Relaxed structures from a DFT study of Pt on Si's site in SiC (P63mc)

They can include metastable forms and reference structures, such as a clean host or a free molecule. Learned potentials proposed many of the starting structures, and made any amorphous part.

A periodic cell (C48PtSi47, charge -4), relaxed in r2SCAN:
96
Lattice="0 0 10.0772 9.2335 5.3309 0 0 10.6619 0" pbc="T T T"
Si 0.001 0.004 0.033
Si 1.532 2.654 0.034
Si 4.616 2.669 0.013
Si 0 5.311 0.008
Si 3.087 5.319 0.013
Si 6.167 5.331 0.008
Si 1.53 7.987 0.013
Si 4.619 8 0.014
Si 7.705 7.984 0.031
Si 6.148 10.649 0.013
Si 3.065 10.662 0.009
Si 7.704 13.318 0.014
C 1.758 2.786 1.8
C 7.477 8.115 1.796
C 0 10.4 1.797
C 6.15 5.321 1.883
C 3.092 5.352 1.894
C 1.553 7.957 1.895
C 4.585 7.994 1.894
C 3.081 10.652 1.886
C 6.134 10.681 1.895
C 9.232 10.659 1.885
C 4.649 13.318 1.894
C 7.681 13.291 1.894
Si 3.051 1.782 2.504
Si 1.536 4.407 2.505
Si 4.613 4.433 2.499
Si 3.076 7.101 2.505
Si 6.184 7.112 2.504
Pt 9.229 7.097 2.469
Si 7.694 9.737 2.503
Si 1.514 9.78 2.504
Si 4.611 9.768 2.502
Si 6.154 12.43 2.505
Si 9.232 12.428 2.502
Si 7.718 15.116 2.504
C 1.543 4.436 4.411
C 4.618 4.435 4.407
C 0 7.096 4.409
C 3.079 7.101 4.409
C 6.152 7.105 4.41
C 1.536 9.759 4.411
C 4.612 9.768 4.409
C 7.687 9.767 4.411
C 3.08 12.435 4.411
C 6.157 12.431 4.409
C 7.696 15.091 4.411
C 9.232 7.1 4.641
Si 0 0.021 5.042
Si 1.514 2.644 5.042
Si -0.001 5.309 5.021
Si 3.075 5.321 5.025
Si 6.168 5.331 5.021
Si 1.54 7.992 5.024
Si 4.62 7.988 5.024
Si 7.719 7.975 5.042
Si 3.065 10.661 5.022
Si 6.158 10.653 5.025
Si 4.613 13.317 5.025
Si 7.695 13.323 5.024
C 3.084 5.329 6.916
C 6.156 5.323 6.916
C 1.539 7.978 6.916
C 4.607 7.992 6.916
C 7.668 8.005 6.95
C 0 10.624 6.95
C 3.075 10.654 6.917
C 6.146 10.661 6.916
C 9.232 10.653 6.917
C 4.624 13.323 6.916
C 7.693 13.31 6.916
C 1.564 2.673 6.95
Si 0 3.542 7.565
Si 3.093 3.555 7.567
Si 1.542 6.205 7.556
Si 4.622 6.216 7.558
Si 7.7 6.215 7.564
Si 0.001 8.862 7.567
Si 3.071 8.878 7.557
Si 6.142 8.886 7.566
Si 1.534 11.546 7.565
Si 4.611 11.548 7.556
Si 7.692 11.537 7.556
Si 6.162 14.21 7.557
C 0.002 3.555 9.441
C 3.107 3.564 9.427
C 1.545 6.205 9.448
C 4.624 6.223 9.449
C 7.691 6.21 9.439
C 0.003 8.848 9.426
C 3.07 8.879 9.449
C 6.131 8.895 9.426
C 1.546 11.541 9.441
C 7.691 11.537 9.449
C 4.613 11.553 9.449
C 6.168 14.21 9.449

A periodic cell (C48PtSi47, charge -3, atomic moments summing to 0.6 μB), relaxed in r2SCAN:
96
Lattice="0 0 10.0772 9.2335 5.3309 0 0 10.6619 0" pbc="T T T"
Si 1.54 2.666 0.028
Si 4.621 2.676 0.003
Si 0.003 5.318 0.003
Si 3.09 5.33 0.004
Si 6.167 5.337 0.003
Si 9.232 5.34 0.015
Si 1.532 7.994 0.002
Si 4.619 8.008 0.006
Si 7.702 7.991 0.011
Si 3.067 10.671 0.003
Si 6.15 10.658 0.002
Si 7.705 13.324 0.007
C 1.771 2.803 1.806
C 7.502 8.077 1.799
C 9.204 15.783 1.804
C 0.003 5.326 1.885
C 6.15 5.327 1.883
C 3.097 5.369 1.887
C 1.542 7.974 1.887
C 4.588 8.006 1.889
C 3.074 10.667 1.886
C 6.137 10.675 1.887
C 4.658 13.325 1.886
C 7.686 13.297 1.889
Pt 0.03 1.793 2.462
Si 3.082 1.801 2.508
Si 1.56 4.435 2.508
Si 4.615 4.442 2.502
Si 3.077 7.117 2.505
Si 6.163 7.111 2.508
Si 7.687 9.75 2.502
Si 1.514 9.777 2.503
Si 4.606 9.775 2.505
Si 6.162 12.432 2.505
Si 9.229 12.43 2.504
Si 7.7 15.106 2.509
C 3.084 1.783 4.411
C 1.547 4.445 4.412
C 4.619 4.444 4.406
C 0.001 7.102 4.407
C 3.078 7.113 4.406
C 6.152 7.111 4.41
C 1.532 9.774 4.407
C 4.612 9.776 4.407
C 7.693 9.767 4.406
C 6.16 12.435 4.406
C 7.696 15.098 4.411
C 0.003 1.776 4.638
Si 1.522 2.655 5.05
Si 0.003 5.317 5.022
Si 3.078 5.332 5.025
Si 6.168 5.337 5.023
Si 1.539 8.001 5.023
Si 4.62 7.997 5.025
Si 7.716 7.979 5.05
Si 3.067 10.671 5.022
Si 6.16 10.658 5.022
Si 4.618 13.326 5.025
Si 7.697 13.328 5.026
Si 9.229 5.356 5.051
C 0.002 5.33 6.915
C 3.088 5.339 6.914
C 6.158 5.332 6.916
C 1.542 7.989 6.913
C 4.611 8.002 6.915
C 3.078 10.664 6.915
C 6.151 10.667 6.912
C 4.629 13.332 6.913
C 7.696 13.319 6.916
C 1.569 2.682 6.952
C 7.674 8.012 6.951
C 0.003 10.635 6.951
Si 1.539 0.894 7.564
Si 0.007 3.551 7.563
Si 3.099 3.566 7.564
Si 1.545 6.214 7.551
Si 4.624 6.226 7.555
Si 7.701 6.222 7.56
Si 0.004 8.871 7.562
Si 3.074 8.888 7.553
Si 6.146 8.895 7.562
Si 7.696 11.544 7.553
Si 4.616 11.557 7.551
Si 6.166 14.218 7.554
C 0.006 3.56 9.443
C 3.111 3.573 9.425
C 1.546 6.214 9.446
C 4.627 6.232 9.447
C 7.691 6.218 9.438
C 0.004 8.859 9.427
C 3.072 8.888 9.447
C 6.136 8.902 9.426
C 7.695 11.544 9.447
C 1.546 11.552 9.444
C 4.615 11.559 9.445
C 6.171 14.218 9.447

A periodic cell (C48PtSi47, charge -1, atomic moments summing to 1.9 μB), relaxed in r2SCAN:
96
Lattice="0 0 10.0772 9.2335 5.3309 0 0 10.6619 0" pbc="T T T"
Si 4.624 2.672 0.002
Si -0.001 5.323 0.004
Si 3.087 5.333 0.002
Si 6.162 5.334 0.004
Si 1.537 7.986 0.002
Si 4.61 8.003 0.002
Si 3.072 10.665 0.004
Si 6.147 10.664 0.001
Si 7.697 13.318 0.002
C 1.703 2.76 1.823
C 7.525 8.093 1.819
C -0.001 10.468 1.82
C -0.001 5.326 1.889
C 3.097 5.349 1.887
C 6.159 5.333 1.89
C 1.544 7.968 1.887
C 4.588 8.005 1.887
C 3.073 10.664 1.889
C 6.134 10.68 1.887
C 4.642 13.333 1.887
C 7.688 13.298 1.887
Si 4.621 4.444 2.515
Si 1.555 4.455 2.517
Si 3.076 7.108 2.515
Si 6.135 7.116 2.515
Pt 9.23 7.107 2.507
Si 1.542 9.751 2.517
Si 4.607 9.776 2.513
Si 7.677 9.786 2.516
Si 3.097 12.445 2.517
Si 6.154 12.437 2.515
Si 9.231 12.43 2.514
Si 7.691 15.082 2.516
C 3.08 1.78 4.414
C 1.543 4.442 4.414
C 4.619 4.444 4.412
C -0.001 7.103 4.411
C 3.077 7.107 4.41
C 6.151 7.112 4.413
C 1.537 9.768 4.414
C 4.612 9.775 4.411
C 7.688 9.774 4.413
C 6.155 12.439 4.41
C 7.696 15.099 4.414
C -0.001 1.776 4.609
Si 4.619 2.667 5.034
Si 0 5.324 5.034
Si 3.079 5.331 5.033
Si 6.162 5.335 5.033
Si 1.539 7.993 5.033
Si 4.614 7.998 5.032
Si 3.072 10.665 5.034
Si 6.153 10.664 5.033
Si 7.694 13.324 5.032
Si 1.544 2.668 5.063
Si 7.689 8 5.061
Si 0.001 10.655 5.062
C 4.624 2.669 6.921
C 3.083 5.334 6.92
C 6.159 5.333 6.923
C 1.54 7.987 6.92
C 4.61 7.998 6.92
C 3.076 10.662 6.924
C 6.15 10.667 6.92
C 9.232 10.658 6.923
C 7.694 13.321 6.92
C 1.554 2.674 6.954
C 7.678 8.006 6.951
C 0.001 10.643 6.952
Si 0 3.553 7.565
Si 3.093 3.562 7.56
Si 1.541 6.213 7.556
Si 4.62 6.224 7.555
Si 7.697 6.22 7.564
Si 0.002 8.867 7.558
Si 3.073 8.884 7.556
Si 6.141 8.894 7.558
Si 1.54 11.549 7.565
Si 7.693 11.546 7.555
Si 4.614 11.555 7.556
Si 6.163 14.217 7.555
C 3.103 3.567 9.436
C 4.624 6.226 9.45
C 0.002 8.857 9.435
C 6.132 8.9 9.434
C 7.693 11.542 9.45
C 1.54 0.889 9.454
C 0.001 3.553 9.454
C 1.542 6.21 9.45
C 7.696 6.22 9.453
C 3.07 8.887 9.45
C 4.612 11.557 9.45
C 6.166 14.218 9.45
Si 1.554 2.674 10.066
Si 7.678 8.006 10.064
Si 0 10.643 10.065

A periodic cell (C48PtSi47, charge +1, atomic moments summing to 0.6 μB), relaxed in r2SCAN:
96
Lattice="0 0 10.0772 9.2335 5.3309 0 0 10.6619 0" pbc="T T T"
C 1.666 2.758 1.787
C 7.594 8.06 1.837
C 0.002 5.337 1.881
C 3.094 5.345 1.875
C 6.159 5.328 1.887
C 1.539 7.986 1.88
C 4.606 8.003 1.88
C 3.077 10.66 1.882
C 6.145 10.664 1.878
C 4.63 13.332 1.873
C 7.69 13.309 1.884
C 9.222 15.861 1.862
Pt 0.032 1.791 2.507
Si 4.617 4.443 2.516
Si 1.553 4.487 2.511
Si 3.081 7.11 2.519
Si 6.122 7.093 2.532
Si 1.571 9.742 2.538
Si 4.615 9.77 2.518
Si 7.693 9.817 2.527
Si 3.117 12.43 2.512
Si 6.157 12.433 2.519
Si 9.23 12.44 2.518
Si 7.664 15.071 2.541
C 1.535 4.434 4.401
C 4.613 4.435 4.407
C 3.072 7.1 4.407
C 6.142 7.1 4.416
C 1.535 9.76 4.42
C 4.611 9.766 4.41
C 7.691 9.764 4.412
C 3.074 12.432 4.401
C 6.15 12.426 4.407
C 9.229 12.43 4.41
C 7.682 15.082 4.423
C 9.197 7.064 4.556
Si 1.555 2.667 5.043
Si 3.078 5.326 5.032
Si 6.148 5.321 5.043
Si 1.536 7.982 5.04
Si 4.604 7.992 5.038
Si 3.075 10.654 5.038
Si 6.148 10.654 5.037
Si 9.232 10.656 5.036
Si 4.618 13.321 5.03
Si 7.688 13.307 5.042
Si 7.653 7.997 5.064
Si 9.22 15.937 5.07
C 1.537 2.66 6.926
C 0 5.327 6.918
C 3.078 5.33 6.914
C 6.153 5.325 6.926
C 1.536 7.987 6.924
C 4.61 7.993 6.922
C 7.685 7.995 6.944
C 3.076 10.657 6.921
C 6.152 10.658 6.921
C 4.62 13.32 6.913
C 7.692 13.315 6.926
C 9.23 15.973 6.948
Si 3.092 3.557 7.535
Si 9.232 8.889 7.545
Si 1.541 11.54 7.549
Si 4.615 11.547 7.55
Si 1.541 6.213 7.551
Si 4.617 6.217 7.552
Si 7.689 6.21 7.555
Si 3.073 8.88 7.552
Si 6.141 8.887 7.552
Si 7.693 11.541 7.554
Si 6.157 14.209 7.552
Si 9.232 14.195 7.559
C 0.006 3.559 9.437
C 3.103 3.566 9.417
C 1.543 6.215 9.446
C 4.623 6.223 9.447
C 3.076 8.885 9.447
C 6.144 8.891 9.444
C 7.696 11.544 9.448
C 1.544 11.552 9.444
C 4.616 11.551 9.445
C 6.164 14.215 9.447
C 7.696 6.22 9.452
C 0.001 8.868 9.452
Si 1.56 2.682 10.008
Si 7.695 8.005 10.026
Si 0.004 10.656 10.036
Si 0.002 5.333 10.067
Si 3.085 5.334 10.062
Si 6.155 5.328 10.073
Si 1.544 7.99 10.07
Si 4.612 7.995 10.07
Si 3.08 10.66 10.068
Si 6.154 10.666 10.067
Si 4.623 13.327 10.06
Si 7.691 13.319 10.074

A periodic cell (C92PtSi91, atomic moments summing to 1.2 μB), relaxed in r2SCAN:
184
Lattice="1.5389 7.9964 10.0772 10.7724 7.9964 0 -9.2335 10.6619 0" pbc="T T T"
Si 0 5.331 -0.001
Si 3.083 5.335 0.001
Si 6.156 5.331 0.003
Si -4.62 7.998 0.004
Si -1.543 7.993 0.007
Si 1.539 7.993 0.007
Si 4.616 7.998 0.002
Si -6.164 10.666 0.007
Si -3.083 10.661 0.007
Si -0.003 10.657 0.006
Si 3.075 10.66 0.005
Si -4.616 13.33 0.003
Si -1.541 13.323 0.007
Si 1.539 13.325 0.005
Si 4.618 13.326 0.005
Si -0.004 15.986 0.004
Si 3.077 15.991 0.003
C 1.675 2.784 1.837
C 9.111 10.72 1.792
C 1.49 18.498 1.841
C 0.005 5.339 1.889
C 3.098 5.363 1.891
C -4.623 7.998 1.892
C -1.544 7.997 1.894
C 1.539 7.999 1.894
C 4.618 8.005 1.89
C 7.684 7.985 1.887
C -6.17 10.669 1.899
C -3.085 10.659 1.894
C -0.004 10.659 1.894
C 3.073 10.661 1.892
C 6.141 10.665 1.887
C -4.599 13.332 1.892
C -1.54 13.317 1.894
C 1.539 13.321 1.893
C 4.617 13.324 1.892
C 7.686 13.335 1.885
C -3.078 15.992 1.892
C -0.019 15.961 1.893
C 3.075 15.979 1.891
Si -1.537 4.462 2.517
Si 1.561 4.485 2.532
Si -3.083 7.113 2.522
Si -0.002 7.114 2.522
Si 3.085 7.124 2.523
Si 6.148 7.106 2.522
Si -4.626 9.774 2.524
Si -1.545 9.772 2.522
Si 1.535 9.773 2.522
Si 4.611 9.776 2.522
Si 7.675 9.757 2.517
Pt 10.775 9.774 2.504
Si -3.074 12.434 2.524
Si -0.001 12.435 2.523
Si 3.077 12.436 2.523
Si 6.155 12.437 2.523
Si -6.134 12.45 2.536
Si -4.614 15.11 2.524
Si -1.55 15.088 2.524
Si 1.53 15.097 2.525
Si 4.617 15.098 2.524
Si -0.036 17.732 2.536
Si 3.077 17.752 2.539
C 1.546 4.446 4.424
C -0.001 7.106 4.416
C 3.08 7.11 4.418
C -4.622 9.771 4.417
C -1.542 9.771 4.416
C 1.538 9.772 4.415
C 4.618 9.773 4.415
C 7.701 9.769 4.41
C -6.15 12.441 4.426
C -3.077 12.437 4.417
C -0.001 12.437 4.416
C 3.078 12.437 4.416
C 6.157 12.436 4.415
C 9.237 12.43 4.41
C -4.616 15.104 4.418
C -1.543 15.101 4.418
C 1.536 15.101 4.419
C 4.615 15.101 4.417
C 7.692 15.101 4.415
C -3.08 17.769 4.418
C -0.004 17.759 4.427
C 3.075 17.762 4.427
C 1.569 20.414 4.594
Si 0.002 5.327 5.039
Si -1.542 7.993 5.038
Si 1.539 7.995 5.038
Si 4.617 7.997 5.043
Si -3.083 10.659 5.037
Si -0.002 10.66 5.037
Si 3.078 10.661 5.039
Si 6.16 10.659 5.037
Si -4.612 13.328 5.045
Si -1.54 13.326 5.039
Si 1.538 13.325 5.039
Si 4.617 13.325 5.038
Si 7.696 13.323 5.038
Si -6.151 15.995 5.045
Si -3.079 15.992 5.043
Si -0.003 15.985 5.048
Si 3.076 15.985 5.046
Si 6.153 15.991 5.041
Si -1.539 18.655 5.044
Si 4.613 18.658 5.046
Si 9.233 10.656 5.059
Si 1.537 18.633 5.078
Si 3.099 21.331 5.075
C 1.539 7.994 6.926
C -3.083 10.659 6.922
C -0.003 10.661 6.924
C 3.08 10.662 6.926
C 6.16 10.659 6.924
C -4.613 13.328 6.933
C -1.539 13.329 6.924
C 1.539 13.327 6.926
C 4.619 13.328 6.924
C 7.696 13.325 6.928
C 10.771 13.323 6.926
C -6.15 15.992 6.931
C -3.079 15.994 6.932
C -0.001 15.987 6.936
C 3.077 15.987 6.934
C 6.154 15.992 6.929
C 9.23 15.99 6.923
C -4.617 18.66 6.931
C -1.541 18.657 6.933
C 4.615 18.656 6.933
C -0.004 21.323 6.948
C 1.537 18.638 6.962
C 3.093 21.33 6.96
Si -0.005 8.88 7.549
Si -1.548 11.553 7.544
Si 4.624 11.552 7.549
Si 3.077 8.886 7.561
Si 1.54 11.552 7.551
Si 7.693 11.551 7.567
Si -3.076 14.217 7.561
Si -0.001 14.211 7.56
Si 3.08 14.211 7.56
Si 6.157 14.216 7.558
Si 9.234 14.214 7.558
Si -7.695 16.875 7.552
Si -4.617 16.885 7.563
Si -1.54 16.879 7.564
Si 1.538 16.868 7.577
Si 4.615 16.879 7.562
Si 7.693 16.88 7.557
Si -3.079 19.547 7.563
Si -0.002 19.54 7.57
Si 3.077 19.544 7.57
Si 6.154 19.546 7.561
Si 1.542 22.211 7.568
Si 4.626 22.215 7.575
C -1.558 11.559 9.426
C 1.537 11.557 9.441
C 4.631 11.559 9.434
C 10.762 16.877 9.438
C 3.075 24.862 9.441
C 3.071 8.888 9.458
C -3.08 14.219 9.455
C -0.002 14.214 9.455
C 3.079 14.214 9.455
C 6.159 14.219 9.452
C 9.233 14.213 9.453
C -4.62 16.885 9.459
C -1.541 16.881 9.458
C 1.537 16.873 9.467
C 4.614 16.88 9.457
C 7.693 16.882 9.452
C -3.083 19.548 9.459
C -0.004 19.543 9.463
C 3.076 19.543 9.463
C 6.151 19.547 9.455
C -1.538 22.213 9.46
C 1.537 22.207 9.46
C 4.621 22.212 9.465
Si -0.011 10.665 10.024
Si 3.082 10.678 10.057
Si -1.542 13.327 10.072
Si 9.229 15.989 10.075
Si 12.296 15.985 10.054
Si 7.691 18.659 10.073

A periodic cell (C92PtSi91, charge +2), relaxed in r2SCAN:
184
Lattice="1.5389 7.9964 10.0772 10.7724 7.9964 0 -9.2335 10.6619 0" pbc="T T T"
Si 6.15 5.331 -0.001
C 1.641 2.725 1.841
C 9.131 10.721 1.836
C 1.535 18.537 1.84
C 0 5.339 1.887
C 3.086 5.338 1.883
C -4.615 7.996 1.887
C -1.54 8 1.887
C 1.537 8 1.886
C 4.614 7.997 1.886
C 7.685 7.991 1.886
C -6.151 10.657 1.889
C -3.077 10.662 1.886
C -0.001 10.664 1.883
C 3.077 10.664 1.883
C 6.145 10.666 1.882
C -4.607 13.33 1.885
C -1.538 13.327 1.883
C 1.54 13.328 1.883
C 4.618 13.328 1.885
C 7.686 13.334 1.883
C -3.081 15.99 1.888
C -0.003 15.979 1.882
C 3.08 15.98 1.882
Si -1.544 4.499 2.538
Si 1.544 4.5 2.54
Si -3.076 7.119 2.524
Si -0.001 7.126 2.52
Si 3.074 7.122 2.521
Si 6.139 7.099 2.522
Si 7.643 9.749 2.537
Si -4.602 9.767 2.524
Si -1.536 9.778 2.518
Si 1.537 9.779 2.515
Si 4.602 9.771 2.52
Pt 10.771 9.771 2.49
Si -6.103 12.414 2.542
Si -3.066 12.432 2.523
Si 0.002 12.438 2.515
Si 3.077 12.439 2.515
Si 6.151 12.442 2.522
Si -4.615 15.105 2.525
Si -1.55 15.094 2.522
Si 1.538 15.096 2.52
Si 4.628 15.097 2.522
Si -0.05 17.734 2.538
Si 3.122 17.735 2.54
C 1.544 4.451 4.419
C -0.003 7.109 4.413
C 3.08 7.111 4.413
C -4.618 9.774 4.415
C -1.541 9.773 4.411
C 1.537 9.774 4.409
C 4.614 9.774 4.411
C 7.687 9.771 4.416
C -6.146 12.438 4.42
C -3.075 12.438 4.413
C 0 12.439 4.407
C 3.077 12.439 4.408
C 6.154 12.44 4.413
C 9.228 12.447 4.418
C -4.614 15.105 4.415
C -1.541 15.102 4.412
C 1.538 15.102 4.41
C 4.617 15.102 4.413
C 7.691 15.108 4.414
C -3.078 17.769 4.414
C -0.006 17.761 4.418
C 3.081 17.761 4.418
C 1.541 20.435 4.52
Si -0.001 5.342 5.046
Si -1.543 8 5.036
Si 1.538 8.001 5.031
Si 4.617 7.999 5.037
Si -3.077 10.661 5.037
Si -0.002 10.663 5.028
Si 3.073 10.664 5.029
Si 6.142 10.667 5.04
Si -4.601 13.332 5.045
Si -1.535 13.324 5.036
Si 1.538 13.324 5.033
Si 4.612 13.326 5.037
Si 7.681 13.338 5.044
Si -6.142 16.004 5.042
Si -3.075 15.992 5.042
Si -0.002 15.976 5.045
Si 3.078 15.976 5.045
Si 6.153 15.993 5.042
Si 9.189 10.687 5.059
Si 1.538 18.605 5.06
Si -1.547 18.652 5.05
Si 4.623 18.653 5.051
Si 3.124 21.349 5.059
C 1.538 7.995 6.921
C -3.081 10.661 6.925
C -0.002 10.661 6.92
C 3.077 10.661 6.92
C 6.154 10.662 6.924
C -4.612 13.328 6.927
C -1.539 13.328 6.924
C 1.538 13.326 6.921
C 4.615 13.33 6.925
C 7.691 13.331 6.928
C 10.77 13.327 6.927
C -6.15 15.995 6.927
C -3.075 15.995 6.928
C -0.001 15.989 6.928
C 3.078 15.99 6.928
C 6.153 15.994 6.928
C 9.229 15.991 6.924
C -4.615 18.659 6.924
C -1.539 18.659 6.93
C 1.539 18.657 6.934
C 4.616 18.659 6.929
C -0.002 21.325 6.934
C 3.08 21.326 6.933
Si -0.006 8.882 7.537
Si 3.08 8.883 7.538
Si -1.543 11.552 7.539
Si 1.537 11.553 7.536
Si 4.616 11.554 7.54
Si -7.693 16.879 7.542
Si 7.685 11.558 7.561
Si -3.074 14.219 7.558
Si 0 14.213 7.556
Si 3.074 14.213 7.557
Si 6.151 14.22 7.558
Si 9.229 14.218 7.557
Si -4.611 16.884 7.557
Si -1.537 16.88 7.561
Si 1.538 16.869 7.563
Si 4.615 16.88 7.559
Si 7.691 16.882 7.554
Si -3.079 19.548 7.557
Si -0.004 19.544 7.562
Si 3.081 19.544 7.562
Si 6.156 19.548 7.557
Si 1.539 22.215 7.56
Si 4.63 22.217 7.561
C 3.08 8.881 9.442
C -1.551 11.557 9.442
C 1.537 11.555 9.44
C 4.625 11.557 9.443
C 10.765 16.877 9.44
C 3.078 19.55 9.45
C 1.539 22.212 9.449
C 3.077 24.863 9.443
C -3.076 14.218 9.452
C -0.001 14.216 9.452
C 3.076 14.216 9.453
C 6.154 14.218 9.453
C 9.23 14.214 9.453
C -4.616 16.882 9.453
C -1.539 16.882 9.453
C 1.538 16.882 9.453
C 4.616 16.883 9.452
C 7.693 16.881 9.451
C -3.079 19.548 9.452
C -0.002 19.548 9.451
C 6.156 19.547 9.45
C -1.54 22.214 9.453
C 4.621 22.211 9.451
Si 1.536 7.989 10.007
Si -0.007 10.665 10.004
Si 3.082 10.665 10.006
Si -1.54 13.334 10.07
Si 1.538 13.336 10.068
Si 4.616 13.335 10.07
Si -3.074 15.993 10.076
Si -0.001 15.995 10.076
Si 3.078 15.996 10.074
Si 6.151 15.994 10.074
Si 9.223 15.987 10.069
Si -4.61 18.654 10.07
Si -1.538 18.657 10.076
Si 1.539 18.66 10.074
Si 4.616 18.659 10.073
Si 7.687 18.656 10.068
Si -3.073 21.322 10.071
Si -0.001 21.324 10.073
Si 3.08 21.325 10.074
Si 6.161 21.322 10.074
Si 1.531 23.984 10.069
Si 4.623 23.985 10.069

A periodic cell (C92PtSi91, charge -2, atomic moments summing to 1.2 μB), relaxed in r2SCAN:
184
Lattice="1.5389 7.9964 10.0772 10.7724 7.9964 0 -9.2335 10.6619 0" pbc="T T T"
Si 1.527 2.66 0.009
Si -3.084 5.321 0.001
Si -0.003 5.317 0.006
Si 3.076 5.323 0.004
Si 6.153 5.33 0.008
Si -4.623 7.997 0.005
Si -1.544 7.987 0.008
Si 1.537 7.989 0.009
Si 4.617 7.996 0.005
Si 7.698 7.995 0.004
Si -6.168 10.668 0.008
Si -3.084 10.662 0.007
Si -0.004 10.656 0.006
Si 3.073 10.661 0.006
Si 6.155 10.664 0
Si -4.627 13.331 0.008
Si -1.543 13.326 0.006
Si 1.541 13.328 0.005
Si 4.618 13.324 0.008
Si 0.004 15.989 0.003
Si 3.072 15.995 0.006
C 1.694 2.756 1.819
C 9.061 10.751 1.79
C 1.529 18.466 1.798
C -0.002 5.33 1.892
C 3.09 5.351 1.893
C -4.623 8.001 1.894
C -1.544 7.994 1.895
C 1.536 7.995 1.896
C 4.617 8 1.893
C 7.689 7.992 1.89
C -6.161 10.662 1.895
C -3.083 10.655 1.895
C -0.007 10.656 1.894
C 3.066 10.657 1.894
C 6.127 10.66 1.889
C -4.595 13.323 1.895
C -1.538 13.315 1.894
C 1.538 13.321 1.894
C 4.618 13.319 1.895
C 7.679 13.347 1.89
C -3.078 15.99 1.895
C -0.014 15.966 1.893
C 3.088 15.971 1.894
Si -1.549 4.429 2.516
Si 1.546 4.435 2.525
Si -3.088 7.109 2.523
Si -0.004 7.097 2.524
Si 3.082 7.111 2.523
Si 6.159 7.108 2.521
Si -4.631 9.777 2.524
Si -1.545 9.768 2.525
Si 1.532 9.77 2.525
Si 4.608 9.775 2.522
Si 7.692 9.78 2.513
Pt 10.752 9.767 2.54
Si -6.161 12.448 2.526
Si -3.075 12.434 2.523
Si 0 12.434 2.521
Si 3.076 12.435 2.52
Si 6.157 12.432 2.519
Si -4.618 15.101 2.521
Si -1.542 15.093 2.521
Si 1.538 15.103 2.518
Si 4.615 15.096 2.521
Si 0.004 17.761 2.517
Si 3.061 17.767 2.52
C 1.544 4.44 4.423
C -0.004 7.101 4.419
C 3.081 7.109 4.418
C -4.626 9.772 4.419
C -1.545 9.769 4.418
C 1.535 9.771 4.417
C 4.615 9.772 4.417
C 7.696 9.774 4.416
C -6.154 12.441 4.425
C -3.077 12.435 4.418
C 0 12.437 4.415
C 3.076 12.438 4.415
C 6.154 12.436 4.416
C 9.228 12.433 4.417
C -4.614 15.103 4.418
C -1.54 15.101 4.417
C 1.537 15.103 4.415
C 4.614 15.1 4.417
C 7.687 15.103 4.419
C -3.074 17.77 4.418
C 0.003 17.767 4.419
C 3.071 17.765 4.421
C 1.553 20.437 4.67
Si -0.003 5.314 5.037
Si -1.543 7.99 5.039
Si 1.537 7.991 5.04
Si 4.621 7.995 5.041
Si -3.087 10.658 5.038
Si -0.005 10.66 5.04
Si 3.077 10.66 5.041
Si 6.163 10.657 5.039
Si -4.621 13.325 5.042
Si -1.541 13.327 5.039
Si 1.538 13.328 5.039
Si 4.617 13.325 5.04
Si 7.696 13.319 5.041
Si -6.156 15.988 5.04
Si -3.077 15.993 5.041
Si 0 15.997 5.041
Si 3.073 15.996 5.042
Si 6.149 15.993 5.042
Si -1.528 18.663 5.038
Si 4.601 18.663 5.04
Si 9.251 10.652 5.066
Si 1.54 18.673 5.07
Si 3.07 21.317 5.076
C 1.537 7.988 6.924
C -3.087 10.657 6.922
C -0.006 10.659 6.923
C 3.076 10.661 6.924
C 6.154 10.66 6.928
C -4.612 13.328 6.933
C -1.54 13.33 6.922
C 1.536 13.326 6.925
C 4.613 13.33 6.925
C 7.688 13.326 6.933
C 10.766 13.318 6.926
C -6.147 15.99 6.927
C -3.075 15.994 6.932
C -0.001 15.988 6.935
C 3.075 15.988 6.935
C 6.149 15.992 6.932
C 9.226 15.985 6.924
C -4.615 18.657 6.928
C -1.537 18.659 6.934
C 4.611 18.658 6.934
C 1.538 18.631 6.97
C -0.021 21.332 6.966
C 3.102 21.335 6.973
Si -1.551 11.552 7.55
Si -0.006 8.877 7.556
Si 3.076 8.881 7.56
Si 1.535 11.549 7.56
Si 4.619 11.552 7.556
Si 7.688 11.55 7.578
Si -3.078 14.216 7.563
Si -0.002 14.212 7.562
Si 3.074 14.212 7.564
Si 6.153 14.215 7.564
Si 9.232 14.208 7.562
Si -7.696 16.865 7.554
Si -4.617 16.882 7.564
Si -1.537 16.883 7.564
Si 1.536 16.872 7.58
Si 4.61 16.882 7.564
Si 7.691 16.879 7.56
Si -3.077 19.547 7.563
Si 0.003 19.547 7.57
Si 3.072 19.548 7.573
Si 6.15 19.547 7.561
Si 1.538 22.204 7.571
Si 4.624 22.215 7.581
C 3.076 8.881 9.442
C -1.56 11.556 9.419
C 1.533 11.551 9.44
C 4.622 11.555 9.431
C 10.761 16.873 9.435
C 3.076 24.856 9.425
C -3.081 14.219 9.456
C -0.005 14.21 9.457
C 3.075 14.211 9.459
C 6.154 14.218 9.457
C 9.232 14.211 9.457
C -4.619 16.884 9.459
C -1.541 16.879 9.46
C 1.536 16.869 9.472
C 4.613 16.88 9.46
C 7.692 16.88 9.454
C -3.082 19.547 9.459
C -0.005 19.542 9.467
C 3.074 19.544 9.468
C 6.148 19.544 9.455
C -1.546 22.214 9.469
C 1.536 22.206 9.465
C 4.627 22.212 9.47
Si -0.005 10.654 10.071
Si 12.304 15.991 10.076
